Relaxed point defects in CaPd2O5 (P-1)

Each is one defect in a periodic cell, named by the atoms that it adds and removes. Nearby atoms may have rearranged, and its site needn't be the most stable one. Unless it was free, the lattice is the bulk crystal's, which may come from another functional.

One interstitial He atom (Ca4HeO20Pd8), relaxed in r2SCAN with the lattice free:
33
Lattice="-10.8751 -2.8047 -5.2754 10.1711 8.8706 5.2681 13.1197 0.0034 0.038" pbc="T T T"
O -6.463 -2.269 -4.265
O -1.512 -1.541 -4.084
O 3.692 -0.929 -4.119
Ca -2.629 -0.301 -2.301
Ca 2.581 0.31 -2.32
O 0.663 0.08 -1.079
O -1.85 1.491 -1.1
O 3.365 2.099 -1.144
O -2.168 4.2 -1.1
O 8.675 -0.516 -0.971
O 6.017 0.688 -0.97
O 0.473 3.132 -1.038
O 5.665 3.76 -0.998
O 8.489 2.536 -0.926
Pd 7.775 0.905 0.043
Pd 12.939 1.5 0.049
Pd 4.985 2.115 0.01
Pd 2.221 3.335 -0.024
Pd 7.414 3.961 0.033
Pd 12.582 4.58 0.046
Pd 4.621 5.169 0.01
Pd 10.181 2.739 0.08
O 3.923 3.527 0.979
O 6.383 5.372 1.025
O 6.729 2.329 1.054
O 11.929 2.945 1.095
O 11.738 5.996 1.136
O 9.034 3.979 1.191
O 14.253 4.583 1.155
Ca 9.818 5.765 2.376
Ca 15.028 6.381 2.352
He 17.707 5.055 2.75
O 13.91 7.614 4.138
